Relaxed crystal structures

MnWO3(SeO4) (C2/m), relaxed in r2SCAN+U+rVV10:
{"group": "C2/m", "cell": {"a": 8.368, "b": 5.582, "c": 11.452, "beta": 102.51}, "sites": [["Mn", "2a", 0, 0, 0], ["Mn", "2d", 0, 0.5, 0.5], ["W", "4i", 0.1175, 0, 0.321], ["Se", "4i", 0.3049, 0, 0.854], ["O", "4i", 0.1477, 0, 0.742], ["O", "4i", 0.2492, 0, 0.9819], ["O", "4i", 0.3248, 0, 0.318], ["O", "8j", 0.0788, 0.2565, 0.1514], ["O", "8j", 0.1061, 0.2444, 0.4126]]}

MnWO3(SeO4) (P-1), relaxed in r2SCAN+U+rVV10:
{"group": "P-1", "cell": {"a": 8.881, "b": 5.465, "c": 4.898, "alpha": 91.82, "beta": 94.78, "gamma": 96.29}, "sites": [["W", "2i", -0.0022, 0.1856, 0.2354], ["Mn", "2i", 0.2592, 0.7004, 0.2965], ["Se", "2i", 0.4177, 0.234, 0.3894], ["O", "2i", 0.1123, 0.1354, 0.9521], ["O", "2i", 0.1174, 0.9114, 0.4435], ["O", "2i", 0.1318, 0.4296, 0.4078], ["O", "2i", 0.1437, 0.662, 0.9484], ["O", "2i", 0.3857, 0.4683, 0.171], ["O", "2i", 0.377, 0.9787, 0.1704], ["O", "2i", 0.3853, 0.7378, 0.6275]]}

MnWO3(SeO4) (P21/c), relaxed in r2SCAN+U+rVV10:
{"group": "P2_1/n", "cell": {"a": 5.524, "b": 4.699, "c": 18.601, "beta": 89.14}, "sites": [["W", "4e", 0.5087, 0.0568, 0.2608], ["Mn", "4e", 0.2407, 0.0684, 0.1177], ["Se", "4e", 0.7392, 0.0708, 0.0483], ["O", "4e", 0.2377, 0.3037, 0.2053], ["O", "4e", 0.7343, 0.3521, 0.2144], ["O", "4e", 0.4873, 0.9007, 0.1683], ["O", "4e", 0.0302, 0.8133, 0.1669], ["O", "4e", 0.4884, 0.2795, 0.0689], ["O", "4e", 0.9703, 0.2752, 0.0804], ["O", "4e", 0.2311, 0.8147, 0.0407]]}

MnWO3(SeO4) (R-3m), relaxed in r2SCAN+U+rVV10:
{"group": "R-3m", "cell": {"a": 5.388, "c": 123.056}, "sites": [["Mn", "9e", 0.5, 0, 0], ["Mn", "6c", 0, 0, 0.4228], ["Mn", "6c", 0, 0, 0.4613], ["Mn", "3b", 0, 0, 0.5], ["W", "6c", 0, 0, 0.0195], ["W", "6c", 0, 0, 0.3707], ["W", "6c", 0, 0, 0.722], ["W", "6c", 0, 0, 0.0733], ["Se", "6c", 0, 0, 0.7579], ["Se", "6c", 0, 0, 0.126], ["Se", "6c", 0, 0, 0.7966], ["Se", "6c", 0, 0, 0.1647], ["O", "6c", 0, 0, 0.3414], ["O", "18h", 0.8315, 0.1685, 0.0086], ["O", "18h", 0.1679, 0.8321, 0.0266], ["O", "18h", 0.5013, 0.4987, 0.0445], ["O", "18h", 0.8345, 0.1655, 0.0625], ["O", "18h", 0.1683, 0.8317, 0.0804], ["O", "18h", 0.5035, 0.4965, 0.0978], ["O", "18h", 0.1625, 0.8375, 0.1192], ["O", "18h", 0.5043, 0.4957, 0.1368], ["O", "18h", 0.1623, 0.8377, 0.1579]]}

MnWO3(SeO4) (P21/c), relaxed in r2SCAN+U+rVV10:
{"group": "P2_1/c", "cell": {"a": 9.516, "b": 4.691, "c": 14.083, "beta": 130.97}, "sites": [["Mn", "4e", 0.8056, -0.0001, 0.9318], ["W", "4e", 0.0551, 0.5306, 0.1794], ["Se", "4e", 0.5452, 0.8794, 0.6493], ["O", "4e", 0.0233, 0.1856, 0.0755], ["O", "4e", 0.6452, 0.1691, 0.9494], ["O", "4e", 0.6032, 0.8071, 0.7913], ["O", "4e", 0.852, 0.6933, 0.0389], ["O", "4e", 0.7848, 0.2871, 0.8318], ["O", "4e", 0.0801, 0.7762, 0.2903], ["O", "4e", 0.7128, 0.6781, 0.6699]]}

MnWO3(SeO4) (P-3), relaxed in r2SCAN+U+rVV10:
{"group": "P-3", "cell": {"a": 4.881, "c": 34.872}, "sites": [["Mn", "2c", 0, 0, 0.0824], ["Mn", "2c", 0, 0, 0.247], ["Mn", "2d", "1/3", "2/3", 0.5003], ["W", "2c", 0, 0, 0.4345], ["W", "2d", "1/3", "2/3", 0.3037], ["W", "2d", "1/3", "2/3", 0.6311], ["Se", "2d", "1/3", "2/3", 0.1332], ["Se", "2d", "1/3", "2/3", 0.8037], ["Se", "2d", "1/3", "2/3", 0.9684], ["O", "6g", 0.0031, 0.3427, 0.4711], ["O", "6g", 0.0052, 0.379, 0.3429], ["O", "6g", 0.0299, 0.6993, 0.7844], ["O", "6g", 0.0307, 0.7017, 0.1143], ["O", "6g", 0.0308, 0.7016, 0.9494], ["O", "6g", 0.037, 0.7113, 0.2783], ["O", "6g", 0.0448, 0.3343, 0.5923]]}

MnWO3(SeO4) (P-3), relaxed in r2SCAN+U+rVV10:
{"group": "P-3", "cell": {"a": 4.966, "c": 35.559}, "sites": [["Mn", "1a", 0, 0, 0], ["Mn", "2d", "1/3", "2/3", 0.0001], ["Mn", "2c", 0, 0, 0.1516], ["Mn", "1b", 0, 0, 0.5], ["W", "2c", 0, 0, 0.3181], ["W", "2d", "1/3", "2/3", 0.3817], ["W", "2d", "1/3", "2/3", 0.5549], ["Se", "2d", "1/3", "2/3", 0.8973], ["Se", "2d", "1/3", "2/3", 0.2009], ["Se", "2d", "1/3", "2/3", 0.7397], ["O", "6g", 0.333, -0.0007, 0.0267], ["O", "6g", 0.7094, 0.0394, 0.1207], ["O", "6g", 0.2894, 0.9597, 0.1826], ["O", "6g", 0.7133, 0.0488, 0.2803], ["O", "6g", 0.2789, 0.9422, 0.3437], ["O", "6g", 0.6156, 0.005, 0.407], ["O", "6g", 0.3261, 0.0448, 0.4696]]}

MnWO3(SeO4) (P21/c), relaxed in HSE06+D3:
{"group": "P2_1/c", "cell": {"a": 9.492, "b": 4.676, "c": 14.058, "beta": 131.11}, "sites": [["Mn", "4e", 0.8065, -0.0012, 0.9318], ["W", "4e", 0.0561, 0.5327, 0.18], ["Se", "4e", 0.5448, 0.8768, 0.6502], ["O", "4e", 0.0225, 0.1865, 0.0741], ["O", "4e", 0.6457, 0.1684, 0.9475], ["O", "4e", 0.6052, 0.8059, 0.7922], ["O", "4e", 0.8538, 0.6947, 0.0398], ["O", "4e", 0.7856, 0.2817, 0.831], ["O", "4e", 0.0783, 0.7715, 0.2902], ["O", "4e", 0.7115, 0.6759, 0.6707]]}

MnWO3(SeO4) (P-3), relaxed in HSE06+D3:
{"group": "P-3", "cell": {"a": 4.959, "c": 35.82}, "sites": [["Mn", "1a", 0, 0, 0], ["Mn", "2d", "1/3", "2/3", 0.0001], ["Mn", "2c", 0, 0, 0.1526], ["Mn", "1b", 0, 0, 0.5], ["W", "2c", 0, 0, 0.3199], ["W", "2d", "1/3", "2/3", 0.3829], ["W", "2d", "1/3", "2/3", 0.5543], ["Se", "2d", "1/3", "2/3", 0.8958], ["Se", "2d", "1/3", "2/3", 0.2013], ["Se", "2d", "1/3", "2/3", 0.7373], ["O", "6g", 0.3329, 0.9992, 0.0259], ["O", "6g", 0.717, 0.0467, 0.1221], ["O", "6g", 0.2826, 0.9527, 0.1832], ["O", "6g", 0.719, 0.0549, 0.2824], ["O", "6g", 0.273, 0.9365, 0.3452], ["O", "6g", 0.6097, 0.005, 0.4078], ["O", "6g", 0.3258, 0.0527, 0.4699]]}

MnWO3(SeO4) (P21/c), relaxed in r2SCAN+U+rVV10:
{"group": "P2_1/c", "cell": {"a": 9.238, "b": 7.559, "c": 7.268, "beta": 90.43}, "sites": [["Mn", "4e", 0.1369, 0.2502, 0.0008], ["W", "4e", 0.4756, 0.2122, 0.252], ["Se", "4e", 0.1617, 0.6312, 0.2508], ["O", "4e", 0.0062, 0.7423, 0.2509], ["O", "4e", 0.1648, 0.5179, 0.0588], ["O", "4e", 0.168, 0.5169, 0.4422], ["O", "4e", 0.2834, 0.2076, 0.2534], ["O", "4e", 0.2961, 0.7253, 0.7517], ["O", "4e", 0.4794, 0.0127, 0.703], ["O", "4e", 0.4916, 0.2029, 0.9971]]}

MnWO3(SeO4) (P21/c), relaxed in HSE06+D3:
{"group": "P2_1/c", "cell": {"a": 9.226, "b": 7.613, "c": 7.25, "beta": 90.28}, "sites": [["Mn", "4e", 0.1366, 0.2501, 0.0005], ["W", "4e", 0.4772, 0.2093, 0.2516], ["Se", "4e", 0.1603, 0.627, 0.2506], ["O", "4e", 0.0058, 0.7365, 0.2507], ["O", "4e", 0.1637, 0.5141, 0.0603], ["O", "4e", 0.1659, 0.5135, 0.4405], ["O", "4e", 0.2865, 0.208, 0.2529], ["O", "4e", 0.2938, 0.7318, 0.7508], ["O", "4e", 0.4817, 0.0137, 0.7116], ["O", "4e", 0.4952, 0.2117, 0.9974]]}
